Relaxed structures: amorphous Ta49Ti34B17

A learned potential made each cell by melting and quenching, and DFT then relaxed it at 0 K.

A cell of the glass, with its volume free (17 B, 49 Ta and 34 Ti atoms), relaxed in r2SCAN:
100
Lattice="11.6933 0 0 0 11.6933 0 0 0 11.6933" pbc="T T T"
Ti 0.835 10.871 0.21
Ta 0.772 7.456 0.338
Ti 9.207 3.1 0.477
Ta 10.116 0.359 0.839
B 11.217 2.502 0.844
Ta 7.343 7.646 0.992
Ti 7.569 5.052 1.167
Ta 1.612 1.897 1.32
Ta 4.802 1.505 1.407
Ta 5.747 10.097 1.613
Ta 10.812 9.274 1.705
Ti 7.718 0.808 1.77
B 1.646 9.295 1.819
Ti 5.001 5.204 1.924
Ti 10.077 6.74 1.876
Ta 3.674 8.001 1.921
Ti 11.443 4.412 2.126
Ta 2.387 4.988 2.175
Ta 3.162 11.183 2.159
Ta 8.288 9.598 2.757
Ti 0.444 11.134 2.902
Ta 1.108 7.353 3.127
Ta 10.68 2.067 3.227
Ta 6.418 2.955 3.164
B 1.305 3.063 3.161
Ta 9.001 4.178 3.499
B 6.799 5.208 3.491
B 4.593 9.407 3.541
Ti 3.609 2.505 3.587
Ti 6.004 7.451 3.75
B 6.31 9.644 3.841
Ta 5.539 0.079 3.943
Ti 8.474 6.872 3.938
Ta 2.406 9.734 4.331
Ti 9.876 11.321 4.308
Ta 10.763 8.69 4.493
Ta 1.382 1.303 4.616
Ta 11.091 5.753 4.629
Ti 3.443 7.159 4.655
Ta 1.811 4.444 4.847
Ti 4.772 4.84 4.767
Ti 8.129 1.453 5.075
Ti 7.938 9.641 5.47
B 10.964 1.157 5.565
B 9.108 5.396 5.626
Ta 7.296 4.154 5.702
Ta 5.17 9.55 5.804
Ti 5.548 1.962 5.94
Ti 10.143 3.232 6.073
B 5.147 7.082 6.104
Ta 0.44 10.81 6.107
Ta 3.294 0.225 6.334
B 9.986 9.784 6.399
B 3.071 5.407 6.504
Ti 7.354 6.947 6.51
Ta 1.262 7.09 6.452
Ti 9.962 7.335 6.649
Ti 3.181 3.07 6.867
Ti 2.728 9.27 6.917
B 3.617 6.968 7.097
Ta 9.756 0.224 7.341
Ti 0.732 1.653 7.321
Ta 0.68 4.471 7.402
Ta 5.491 5.153 7.609
Ti 6.771 11.443 7.582
Ta 7.829 2.315 7.754
Ti 9.222 5.187 7.972
Ta 11.447 8.968 8.073
Ta 5.413 8.097 8.207
B 2.972 1.091 8.439
Ti 8.599 9.38 8.355
Ta 4.342 10.75 8.72
Ti 5.081 1.941 8.843
Ta 3.042 5.323 8.858
B 9.796 7.317 8.939
Ta 1.523 11.002 8.964
Ta 10.305 3.125 9.086
Ta 2.655 8.059 9.209
Ti 1.984 2.846 9.427
Ta 0.256 6.482 9.377
B 6.54 9.858 9.426
B 5.006 4 9.686
Ti 7.494 4.217 9.703
Ta 7.594 7.231 9.728
Ti 10.56 10.864 9.919
Ti 8.409 1.018 10.178
B 0.722 9.073 10.216
Ti 11.672 1.482 10.539
Ta 5.43 5.931 10.718
Ta 3.187 0.731 10.896
Ta 9.731 5.649 10.875
Ta 10.077 8.403 10.872
Ti 5.841 11.652 10.862
Ta 5.321 8.702 10.974
Ta 0.592 4.335 11.253
Ta 2.912 9.655 11.392
Ta 7.965 10.084 11.364
Ta 6.252 2.87 11.47
Ti 2.931 6.333 11.471
Ta 3.543 3.673 11.574

A cell of the glass, with its volume free (17 B, 49 Ta and 34 Ti atoms), relaxed in r2SCAN:
100
Lattice="11.6861 0 0 0 11.6861 0 0 0 11.6861" pbc="T T T"
Ta 2.195 8.891 0.211
Ta 6.988 11.237 0.26
Ti 1.863 4.331 0.503
Ti 6.424 6.89 0.554
B 8.836 0.775 0.739
Ti 0.438 6.772 0.751
Ta 3.417 6.576 1.125
Ti 0.835 1.938 1.172
Ti 7.242 2.418 1.222
Ta 4.709 3.973 1.395
B 9.129 10.739 1.379
Ti 10.292 4.553 1.544
Ta 11.465 9.637 1.619
Ta 4.767 0.889 1.659
Ta 4.598 9.287 1.666
Ti 9.463 7.231 1.818
Ti 2.317 11.193 1.798
Ti 7.382 9.059 2.089
Ti 10.501 0.835 2.271
Ta 7.189 5.181 2.442
B 5.928 10.81 2.614
Ta 7.772 0.307 2.923
Ti 2.474 4.922 3.287
Ta 2.226 8.707 3.254
Ti 2.588 1.936 3.434
Ta 0.138 6.9 3.392
Ta 4.895 7.023 3.52
Ta 8.675 2.971 3.629
B 4.94 4.845 3.581
Ta 5.379 2.703 3.708
Ta 9.571 9.935 3.655
Ta 11.652 3.176 3.888
Ta 0.706 11.329 4.03
Ta 9.593 5.423 4.074
B 11.665 9.142 4.136
Ti 3.976 11.164 4.069
Ta 7.705 7.462 4.426
Ta 6.414 9.799 4.698
B 2.524 6.829 4.811
Ti 9.76 1.172 5.142
Ta 6.837 4.557 5.119
B 8.283 11.151 5.073
B 1.934 3.428 5.223
Ta 6.398 0.956 5.391
Ti 0.707 5.485 5.481
Ta 3.836 4.796 5.702
Ta 10.162 7.782 5.669
B 8.54 9.518 5.686
Ta 3.791 8.457 5.943
Ti 1.095 8.494 6.049
Ti 3.493 1.866 6.196
B 5.494 2.971 6.222
Ti 0.688 1.377 6.264
Ta 10.139 3.847 6.277
Ti 2.284 10.897 6.346
Ta 5.782 6.803 6.36
Ta 10.58 10.553 6.365
Ta 4.861 10.748 7.03
Ta 7.843 2.664 7.084
Ta 8.319 6.015 7.084
Ti 7.097 8.737 7.217
Ti 2.146 6.457 7.313
Ta 7.853 11.397 7.344
Ta 0.941 3.862 7.554
B 11.207 8.681 7.67
Ti 5.916 4.469 7.942
Ta 11.044 6.394 8.024
Ta 10.329 1.617 8.134
Ta 5.557 1.493 8.16
B 5.045 8.47 8.202
B 0.942 8.074 8.416
Ti 4.154 6.321 8.461
Ta 0.334 10.706 8.606
Ti 2.932 0.602 8.726
Ti 9.256 8.967 8.682
B 9.643 11.257 8.729
Ta 2.856 9.242 8.77
Ti 3.154 3.606 8.984
Ti 9.08 4.101 9.002
B 6.863 3.149 9.384
Ti 6.836 6.958 9.352
Ti 6.196 10.236 9.409
Ta 0.799 2.109 9.828
B 8.34 10.739 9.781
Ta 8.089 1.354 9.927
Ta 1.965 6.521 10.093
Ta 11.511 4.706 10.359
Ta 11.442 8.481 10.379
Ti 9.4 6.441 10.509
Ta 4.918 4.959 10.598
Ta 4.529 7.974 10.609
Ti 5.474 2.006 10.844
Ta 4.146 10.956 11.031
Ta 10.246 11.251 10.981
Ti 1.346 11.359 10.985
Ti 3.01 1.955 11.349
Ti 7.678 4.347 11.264
Ta 8.55 8.89 11.326
Ta 10.08 2.51 11.498
B 6.19 9.138 11.589

A cell of the glass, with its volume free (17 B, 49 Ta and 34 Ti atoms), relaxed in r2SCAN:
100
Lattice="11.6647 0 0 0 11.6647 0 0 0 11.6647" pbc="T T T"
Ta 2.165 10.929 0.045
Ta 2.523 5.511 0.094
B 3.703 9.323 0.197
Ti 10.839 10.329 0.198
Ta 11.023 4.491 0.268
Ti 3.311 2.045 0.433
B 4.942 5.688 0.414
Ta 5.302 11.414 0.417
Ta 8.613 8.297 0.71
B 6.964 9.882 0.662
B 9.233 5.967 0.778
Ta 9.819 2.057 1.226
B 0.839 5.892 1.473
Ta 4.067 7.432 1.615
Ti 1.452 8.277 1.635
Ta 8.293 11.376 1.578
Ti 1.425 3.662 1.818
Ta 6.751 5.991 1.777
Ti 6.557 2.384 1.868
B 0.816 10.505 2.007
B 4.361 1.053 2.3
Ta 3.401 10.38 2.311
Ta 4.306 4.425 2.352
Ti 1.332 1.035 2.491
Ti 8.881 4.263 2.526
Ta 6.403 8.857 2.589
Ta 10.652 9.043 2.607
B 3.241 2.335 2.724
Ta 10.866 6.245 2.853
Ta 10.661 0.03 3.205
Ta 2.269 5.984 3.328
Ta 6.003 11.516 3.389
B 2.702 8.246 3.57
Ti 10.924 2.859 3.776
B 0.848 7.722 3.912
Ta 8.286 7.031 3.974
Ti 8.502 10.122 4.034
Ta 6.759 4.468 4.166
Ta 5.07 2.447 4.34
Ta 5.032 6.921 4.274
Ti 1.279 10.089 4.275
Ta 3.273 0.504 4.454
Ta 8.084 1.62 4.473
Ta 2.118 3.303 4.466
Ta 4.261 9.538 4.829
Ta 10.671 8.317 5.202
Ta 9.406 4.757 5.341
Ta 0.813 1.075 5.559
Ta 0.521 5.707 5.593
Ti 6.777 8.821 5.683
B 0.018 3.483 5.803
Ti 9.99 0.013 5.908
Ta 2.18 7.871 5.911
B 7.694 11.179 5.931
Ta 4.058 4.897 5.954
Ta 5.593 0.36 6.167
Ta 6.778 6.142 6.377
Ti 3.577 1.971 6.808
Ti 9.993 2.465 6.827
Ta 6.499 3.105 6.786
Ti 2.741 10.684 6.952
Ti 9.41 6.868 7.139
Ta 0.087 9.935 7.08
Ti 1.731 3.609 7.247
Ta 8.866 9.602 7.259
Ta 4.523 7.886 7.425
Ta 7.96 0.998 7.799
Ti 6.162 10.255 8.002
B 4.301 0.033 8.057
Ti 11.196 4.684 8.096
Ta 8.445 4.507 8.195
B 2.222 8.661 8.171
Ta 0.479 1.339 8.254
Ti 2.375 5.958 8.326
Ta 0.145 7.47 8.37
Ti 5.839 5.039 8.598
Ti 7.128 7.775 8.755
Ti 3.776 3.643 9.036
Ta 10.095 11.522 9.105
Ti 5.584 1.259 9.249
B 7.174 2.944 9.324
Ta 2.84 1.031 9.521
Ti 0.937 10.263 9.526
Ti 3.947 9.99 9.56
Ti 9.785 8.753 9.694
Ti 9.933 2.601 9.842
Ti 9.778 6.063 10.011
Ti 4.509 6.477 10.04
Ta 1.369 3.559 10.123
B 0.633 5.866 10.051
Ta 7.858 10.521 10.386
Ta 2.222 7.988 10.461
Ti 7.151 6.249 10.865
Ti 7.555 1.454 11.049
Ti 0.353 1.226 11.216
Ta 5.462 3.673 11.172
Ti 5.735 8.544 11.24
B 9.586 0.488 11.27
Ta 8.209 4.032 11.36
Ta 11.3 7.378 11.652

A cell of the glass, with its volume free (17 B, 49 Ta and 34 Ti atoms), relaxed in r2SCAN:
100
Lattice="11.6859 0 0 0 11.6859 0 0 0 11.6859" pbc="T T T"
Ti 7.058 4.719 0.012
Ti 0.631 1.334 0.203
B 9.218 3.478 0.181
Ti 4.283 4.496 0.225
Ti 2.199 6.35 0.351
Ti 7.799 10.613 0.377
Ti 3.855 1.496 0.561
B 5.876 2.762 0.607
Ta 4.899 7.246 0.794
Ta 7.714 7.827 0.834
Ta 9.47 5.66 1.087
Ti 10.453 9.935 1.111
Ti 1.679 10.656 1.168
Ti 9.541 0.942 1.44
Ti 5.213 10.047 1.378
Ta 6.462 0.845 1.892
B 2.142 1.025 1.894
Ta 2.111 3.349 2.021
Ta 10.881 3.301 1.979
Ta 7.929 3.219 2.138
Ta 6.835 5.73 2.64
Ta 3.105 8.735 2.623
Ta 0.392 5.8 2.72
Ta 3.381 5.886 2.684
Ta 5.004 3.282 2.895
Ta 0.452 8.571 2.864
Ti 0.279 0.923 2.982
Ta 9.442 7.891 3.008
Ti 3.981 0.527 3.061
B 8.267 0.305 3.294
Ta 7.429 10.033 3.462
Ta 5.586 8.128 3.556
Ti 10.208 10.637 3.778
Ta 9.531 1.922 4.102
Ti 9.605 4.99 4.071
Ta 1.762 10.705 4.328
Ti 0.221 3.24 4.607
Ti 2.626 4.432 4.712
Ti 6.497 1.05 4.82
Ta 5.105 5.671 4.843
Ta 7.363 3.806 4.945
B 0.409 5.456 4.993
Ti 2.554 1.631 5.085
Ti 1.884 7.354 5.097
Ta 4.408 10.518 5.106
Ta 7.612 7.034 5.196
B 8.894 9.058 5.161
Ta 10.584 7.179 5.46
Ti 11.391 0.606 5.837
B 8.342 1.918 6.016
B 10.793 4.994 6.041
Ta 4.849 3.098 6.056
Ti 11.626 9.503 6.057
Ta 8.751 11.26 6.11
Ta 4.323 7.965 6.191
B 2.515 9.482 6.207
Ti 6.558 9.63 6.321
B 0.966 2.158 6.74
B 6.286 4.967 6.775
Ta 10.222 3.025 6.871
Ti 1.072 4.528 6.984
Ti 8.574 5.352 7.094
Ta 1.977 11.492 7.273
Ta 3.864 5.451 7.415
Ta 4.882 0.623 7.547
Ta 8.926 8.396 7.514
Ta 7.075 2.729 7.64
Ti 2.874 2.685 7.931
Ta 6.429 7.26 7.938
Ti 2.124 8.17 7.975
Ta 10.601 10.712 8.175
Ti 10.663 5.802 8.334
Ta 4.254 9.793 8.357
Ti 9.082 1.243 8.468
Ti 11.485 8.008 8.689
Ta 7.61 10.758 8.902
Ta 0.244 1.709 8.994
B 0.027 3.98 9.017
B 6.561 1.058 9.129
Ta 6.152 4.869 9.122
Ta 1.634 5.68 9.419
Ti 9.277 3.742 9.495
B 3.749 4.585 9.582
Ta 2.821 0.525 9.804
Ti 4.117 6.984 9.758
Ta 4.947 2.551 9.899
Ti 8.539 6.42 9.998
Ta 0.809 10.127 10.117
B 1.71 7.849 10.203
Ta 6.194 8.887 10.396
Ta 9.436 8.924 10.374
Ti 2.192 3.189 10.608
B 6.314 6.622 10.617
Ti 5.363 11.429 10.571
Ta 10.046 11.678 10.663
Ta 7.668 1.758 11.01
Ta 3.323 9.276 11.128
B 10.224 2.247 11.155
Ta 11.501 4.418 11.282
Ta 11.542 7.629 11.677

A cell of the glass, with its volume free (17 B, 49 Ta and 34 Ti atoms), relaxed in r2SCAN:
100
Lattice="11.6564 0 0 0 11.6564 0 0 0 11.6564" pbc="T T T"
Ti 6.676 4.847 0.023
Ta 5.91 8.755 0.13
Ti 3.309 4.123 0.581
Ta 4.332 6.594 0.743
Ta 0.701 6.665 0.668
Ta 0.019 9.406 0.725
Ta 0.522 3.796 0.775
Ti 8.484 9.398 0.867
Ta 9.459 5.429 0.99
Ti 3.292 1.476 1.219
Ti 6.676 2.36 1.444
B 2.268 8.148 1.516
Ta 0.465 0.96 1.632
Ta 5.293 11.183 1.61
Ta 2.318 10.539 1.931
Ta 8.277 0.508 2.078
Ta 7.075 6.871 2.131
B 7.58 4.474 2.329
Ta 9.905 7.684 2.418
Ti 5.229 4.464 2.46
Ta 9.764 2.973 2.688
Ti 2.559 5.98 2.695
Ti 4.09 8.599 2.801
Ta 10.503 10.717 2.876
Ta 11.574 5.373 3.09
Ta 2.029 3.312 3.227
B 2.303 1.004 3.3
Ta 0.861 8.294 3.292
B 6.328 0.584 3.478
Ti 6.812 9.823 3.527
Ta 4.614 2.214 3.759
B 6.826 5.248 3.894
Ti 9.006 5.363 3.9
Ti 4.038 11.083 3.981
Ti 7.289 2.916 4.15
Ti 4.926 6.462 4.191
Ta 11.644 1.641 4.275
Ti 8.385 0.488 4.643
B 2.595 9.314 4.592
Ti 1.176 11.127 4.645
Ti 9.512 9.251 4.707
B 5.6 4.321 4.855
Ta 7.469 7.452 5.066
Ta 10.694 6.828 5.404
Ta 2.389 7.002 5.385
Ti 3.379 4.297 5.532
Ta 9.719 3.151 5.561
Ti 2.912 1.642 5.669
Ta 0.597 4.4 5.655
Ta 4.871 8.795 5.662
Ti 5.57 0.305 5.816
Ti 0.494 8.937 5.977
Ta 10.303 11.426 6.139
Ti 7.477 4.89 6.154
Ta 7.437 10.155 6.508
Ta 5.639 2.891 6.719
Ta 2.916 10.476 6.663
Ta 0.555 1.558 6.93
Ti 4.854 5.957 6.914
Ti 8.191 1.36 7.248
B 2.433 5.538 7.382
Ta 9.652 8.633 7.544
Ti 0.343 6.616 7.747
Ta 6.83 7.606 7.796
Ti 9.254 5.968 7.918
Ti 2.863 7.922 8.073
Ta 0.399 10.489 8.107
B 9.247 10.939 8.169
Ta 1.018 3.852 8.324
Ta 2.936 0.894 8.466
Ta 9.793 3.533 8.471
Ti 4.857 9.692 8.463
Ta 5.927 0.632 8.623
Ta 3.861 4 8.619
Ti 6.674 4.883 8.883
Ta 10.661 1.109 9.132
B 2.524 10.118 9.169
Ti 7.383 9.768 9.338
B 8.419 0.235 9.382
B 10.255 7.474 9.464
Ti 5.106 6.954 9.768
Ta 7.605 2.45 9.894
Ta 0.661 8.314 9.896
Ti 2.348 5.858 10.039
Ti 9.966 9.773 10.112
B 11.473 3.139 10.207
Ta 10.941 5.434 10.24
B 8.608 4.758 10.285
Ta 8.19 7.096 10.418
Ta 2.05 2.372 10.477
B 4.647 4.927 10.576
Ta 4.085 11.358 10.737
Ti 4.983 2.411 10.783
Ta 1.156 11.334 10.777
Ta 3.1 8.758 11.098
B 11.599 1.706 11.166
Ta 7.06 11.618 11.25
B 10.392 7.634 11.312
Ti 9.891 0.155 11.646
Ta 9.609 2.896 11.561

A cell of the glass, with its volume free (17 B, 49 Ta and 34 Ti atoms), relaxed in r2SCAN:
100
Lattice="11.6888 0 0 0 11.6888 0 0 0 11.6888" pbc="T T T"
B 1.213 4.288 0.245
B 7.299 4.893 0.171
Ti 10.475 7.562 0.415
Ti 8.08 2.854 0.729
B 7.992 7.697 0.769
Ta 10.61 4.556 0.904
Ti 6.092 9.144 0.919
Ti 6.85 0.015 1.019
Ta 1.212 6.471 1.026
Ta 5.041 2.071 1.374
Ti 3.889 10.617 1.502
Ta 3.275 4.344 1.581
Ta 2.472 1.304 1.665
B 10.251 2.261 1.683
Ta 3.826 7.094 1.734
Ta 8.994 9.589 1.85
Ti 1.216 9.349 1.871
Ta 8.593 5.882 1.968
Ta 11.665 0.39 2.08
Ta 6.28 4.396 2.198
Ti 0.612 3.401 2.676
Ti 6.52 7.307 2.659
Ta 8.951 0.586 2.796
B 6.988 1.946 2.81
Ti 11.218 6.897 3.028
B 1.848 7.517 2.987
Ti 8.913 3.284 3.35
Ti 4.984 0.481 3.541
Ta 6.547 9.939 3.491
B 1.298 1.527 3.776
Ti 2.13 10.986 3.796
Ta 3.327 2.753 3.878
Ti 3.689 8.692 3.852
Ti 10.893 10.098 3.901
Ta 1.984 5.518 4.04
B 8.646 10.388 4.13
Ti 4.791 5.557 4.181
Ta 8.793 8.015 4.204
Ti 6.072 3.09 4.708
Ta 10.839 1.595 4.78
Ta 7.865 5.374 4.768
Ti 10.819 4.885 4.902
Ti 0.892 8.138 4.971
Ta 7.321 0.597 5.169
B 9.508 11.414 5.174
Ta 6.031 7.822 5.353
Ta 1.315 3.11 5.679
B 9.291 3.44 5.773
Ta 5.046 10.431 5.813
Ti 1.928 0.439 5.872
Ta 3.421 6.739 6.234
Ti 4.48 1.271 6.343
Ti 3.857 3.988 6.349
B 7.979 7.13 6.322
Ti 8.137 9.71 6.321
Ta 10.19 7.738 6.476
Ta 2.49 9.412 6.546
Ta 11.266 10.565 6.656
B 0.056 1.205 6.916
Ta 6.24 5.49 6.868
Ta 0.657 5.991 6.901
Ta 9.28 0.892 7.196
Ti 7.446 2.896 7.192
B 0.515 8.448 7.365
Ta 11.032 3.273 7.485
Ta 9.233 5.409 7.702
Ta 5.012 8.332 7.896
Ta 6.484 11.491 8.019
Ta 2.069 1.457 8.363
Ta 2.116 4.254 8.459
Ti 7.606 7.527 8.547
Ti 3.667 10.86 8.522
Ti 4.902 2.583 8.617
Ti 2.246 7.373 8.691
Ta 4.575 5.523 8.868
Ta 9.1 10.533 8.968
Ta 1.028 9.895 9.108
Ta 11.225 0.654 9.168
Ti 10.692 7.921 9.182
Ta 7.141 4.529 9.481
Ta 9.563 3.203 9.776
Ta 7.254 1.678 9.898
B 4.318 7.472 9.938
Ta 0.02 5.274 9.992
Ta 5.665 9.629 10.148
B 7.354 11.191 10.449
B 0.977 7.287 10.509
Ti 8.981 6.059 10.638
Ti 4.779 0.481 10.778
Ta 2.752 2.842 10.823
Ti 2.929 5.826 10.896
Ti 8.369 9.1 10.906
Ti 1.819 11.647 11.024
Ta 2.979 8.864 11.108
Ti 5.299 3.837 11.202
Ta 6.064 6.74 11.317
B 0.699 8.644 11.414
Ta 9.305 0.56 11.513
Ta 0.065 2.243 11.491
Ta 10.994 10.321 11.469
